Relaxed crystal structures

ErBiO3 (R3c), relaxed in r2SCAN+rVV10:
{"group": "R3c", "cell": {"a": 5.965, "c": 14.735}, "sites": [["Er", "6a", 0, 0, 0], ["Bi", "6a", 0, 0, 0.2164], ["O", "18b", 0.0395, 0.4172, 0.2764]]}

ErBiO3 (Ibca), relaxed in r2SCAN+rVV10:
{"group": "Ibca", "cell": {"a": 10.7, "b": 10.699, "c": 10.893}, "sites": [["Er", "8b", 0.25, 0.25, 0.25], ["Er", "8c", 0.9649, 0, 0.25], ["Bi", "8d", 0.25, 0.9683, 0], ["Bi", "8e", 0, 0.25, 0.9671], ["O", "16f", 0.3909, 0.1513, 0.3711], ["O", "16f", 0.3827, 0.3903, 0.1611], ["O", "16f", 0.1563, 0.3797, 0.383]]}

NdBiOS2 (P4/nmm), relaxed in r2SCAN+rVV10:
{"group": "P4/nmm", "origin": 2, "cell": {"a": 3.987, "c": 13.968}, "sites": [["Nd", "2c", 0.25, 0.25, 0.0868], ["Bi", "2c", 0.25, 0.25, 0.6323], ["O", "2a", 0.75, 0.25, 0], ["S", "2c", 0.25, 0.25, 0.391], ["S", "2c", 0.25, 0.25, 0.811]]}

Bi2MgTiO6 (R3), relaxed in r2SCAN+rVV10:
{"group": "R3", "cell": {"a": 5.568, "c": 13.837}, "sites": [["Bi", "3a", 0, 0, 0], ["Bi", "3a", 0, 0, 0.4934], ["Mg", "3a", 0, 0, 0.7186], ["Ti", "3a", 0, 0, 0.22], ["O", "9b", 0.1034, 0.3615, 0.7853], ["O", "9b", 0.1085, 0.7699, 0.2834]]}
